Relaxed surfaces of LuMnAsTe (P4/nmm)

Miller indices refer to the conventional cell with roughly a = 4.2 Å, c = 11.8 Å. A slab's termination, or an adsorbate's site, needn't be the most stable one. Unless it was free, the lattice is the bulk crystal's, which may come from another functional.

A (001) slab (4 As, 4 Lu, 4 Mn and 4 Te atoms), relaxed in r2SCAN+rVV10 with the first 8 atoms held:
16
Lattice="4.2568 0 0 0 4.2568 0 0 0 35.6595" pbc="T T F"
Lu 1.064 1.064 13.004
Te 3.193 3.193 13.349
Te 1.064 1.064 16.154
Lu 3.193 3.193 16.498
As 3.193 3.193 19.161
Mn 3.193 1.064 20.522
Mn 1.064 3.193 20.522
As 1.064 1.064 21.882
As 3.193 3.193 7.833
Mn 3.193 1.064 9.014
Mn 1.064 3.193 9.014
As 1.064 1.064 10.317
Te 3.193 3.193 24.344
Lu 1.064 1.064 24.602
Lu 3.193 3.193 27.244
Te 1.064 1.064 27.754

A (001) slab (4 As, 4 Lu, 4 Mn and 4 Te atoms), relaxed in r2SCAN+rVV10:
16
Lattice="4.2568 0 0 0 4.2568 0 0 0 35.5172" pbc="T T F"
Te 1.064 1.064 7.332
Lu 3.193 3.193 8.01
As 3.193 3.193 10.632
Mn 3.193 1.064 11.99
Mn 1.064 3.193 11.991
As 1.064 1.064 13.35
Lu 1.064 1.064 16.016
Te 3.193 3.193 16.354
Te 1.064 1.064 19.163
Lu 3.193 3.193 19.501
As 3.193 3.193 22.167
Mn 3.193 1.064 23.527
Mn 1.064 3.193 23.527
As 1.064 1.064 24.886
Lu 1.064 1.064 27.508
Te 3.193 3.193 28.186

A (111) slab (16 As, 16 Lu, 16 Mn and 16 Te atoms), relaxed in r2SCAN+rVV10:
64
Lattice="6.02 0 0 0 23.8546 0 0 0 26.8903" pbc="T T F"
Te 6 6.119 7.852
Te 2.99 18.046 7.852
Lu 2.98 6.573 8.412
Lu 5.99 18.5 8.412
As 3.121 9.087 8.84
As 0.111 21.015 8.84
Mn 5.732 8.692 8.871
Mn 2.722 20.619 8.871
As 0.057 11.195 9.094
As 3.067 23.122 9.094
Te 6.015 2.323 10.157
Te 3.005 14.251 10.157
Lu 3.007 1.588 10.257
Lu 6.017 13.516 10.257
Mn 1.596 9.987 10.678
Mn 4.606 21.914 10.678
Te 2.997 4.79 10.754
Lu 6.003 5.408 10.82
Mn 4.515 10.085 10.752
Te 6.007 16.718 10.754
Lu 2.993 17.335 10.82
Mn 1.505 22.012 10.752
As 6.019 8.082 11.529
As 3.009 20.009 11.529
As 3.006 10.707 12.644
As 6.016 22.634 12.644
Lu 0.007 1.417 13.013
Lu 3.017 13.345 13.013
Te 3.016 1.421 13.184
Te 0.006 13.348 13.184
Mn 1.476 8.884 13.433
Mn 4.486 20.811 13.433
Mn 4.544 8.894 13.457
Mn 1.534 20.821 13.457
Te 6.014 4.429 13.706
Te 3.004 16.357 13.706
Lu 3.003 4.433 13.877
Lu 6.013 16.36 13.877
As 3.014 7.071 14.246
As 0.004 18.998 14.246
As 0.001 9.696 15.361
As 3.011 21.623 15.361
Lu 3.027 0.442 16.07
Te 0.013 1.06 16.137
Mn 1.505 7.693 16.138
Lu 0.017 12.37 16.07
Te 3.023 12.987 16.137
Mn 4.515 19.62 16.138
Mn 4.424 7.791 16.212
Mn 1.414 19.718 16.212
Lu 0.003 4.262 16.633
Lu 3.013 16.189 16.633
Te 3.015 3.527 16.733
Te 0.005 15.454 16.733
As 5.963 6.582 17.796
As 2.953 18.51 17.796
Mn 0.288 9.086 18.02
Mn 3.298 21.013 18.02
As 2.899 8.69 18.051
As 5.909 20.617 18.051
Lu 3.04 11.205 18.478
Lu 0.03 23.132 18.478
Te 0.02 11.659 19.038
Te 3.03 23.586 19.038
